Relaxed crystal structures

CaGdIn2 (P4/mmm), relaxed in r2SCAN:
{"group": "P4/mmm", "cell": {"a": 5.457, "c": 3.715}, "sites": [["Ca", "1a", 0, 0, 0], ["Gd", "1c", 0.5, 0.5, 0], ["In", "2e", 0, 0.5, 0.5]]}

EuPtIn2 (Cmcm), relaxed in r2SCAN:
{"group": "Cmcm", "cell": {"a": 4.495, "b": 10.657, "c": 7.853}, "sites": [["Eu", "4c", 0, 0.0658, 0.25], ["Pt", "4c", 0, 0.782, 0.25], ["In", "8f", 0, 0.3537, 0.0529]]}

AcPtIn2 (Cmcm), relaxed in r2SCAN:
{"group": "Cmcm", "cell": {"a": 4.534, "b": 11.514, "c": 7.822}, "sites": [["Ac", "4c", 0, 0.064, 0.25], ["Pt", "4c", 0, 0.7797, 0.25], ["In", "8f", 0, 0.3481, 0.0554]]}

YbPtIn2 (Cmcm), relaxed in r2SCAN:
{"group": "Cmcm", "cell": {"a": 4.386, "b": 10.348, "c": 7.849}, "sites": [["Yb", "4c", 0, 0.0685, 0.25], ["Pt", "4c", 0, 0.7816, 0.25], ["In", "8f", 0, 0.3582, 0.0513]]}

ThPtIn2 (Cmcm), relaxed in r2SCAN:
{"group": "Cmcm", "cell": {"a": 4.603, "b": 10.678, "c": 7.498}, "sites": [["Th", "4c", 0, 0.0763, 0.25], ["Pt", "4c", 0, 0.7875, 0.25], ["In", "8f", 0, 0.3656, 0.0519]]}

LuPtIn2 (Cmcm), relaxed in r2SCAN:
{"group": "Cmcm", "cell": {"a": 4.346, "b": 10.335, "c": 7.625}, "sites": [["Lu", "4c", 0, 0.0724, 0.25], ["Pt", "4c", 0, 0.7851, 0.25], ["In", "8f", 0, 0.3629, 0.0486]]}

CePtIn2 (Cmcm), relaxed in r2SCAN:
{"group": "Cmcm", "cell": {"a": 4.581, "b": 10.777, "c": 7.547}, "sites": [["Ce", "4c", 0, 0.0749, 0.25], ["Pt", "4c", 0, 0.7903, 0.25], ["In", "8f", 0, 0.3602, 0.0519]]}

LaPtIn2 (Cmcm), relaxed in r2SCAN:
{"group": "Cmcm", "cell": {"a": 4.175, "b": 20.664, "c": 4.625}, "sites": [["La", "4c", 0, 0.1143, 0.25], ["Pt", "4c", 0, 0.3332, 0.25], ["In", "4c", 0, 0.4625, 0.25], ["In", "4c", 0, 0.7469, 0.25]]}
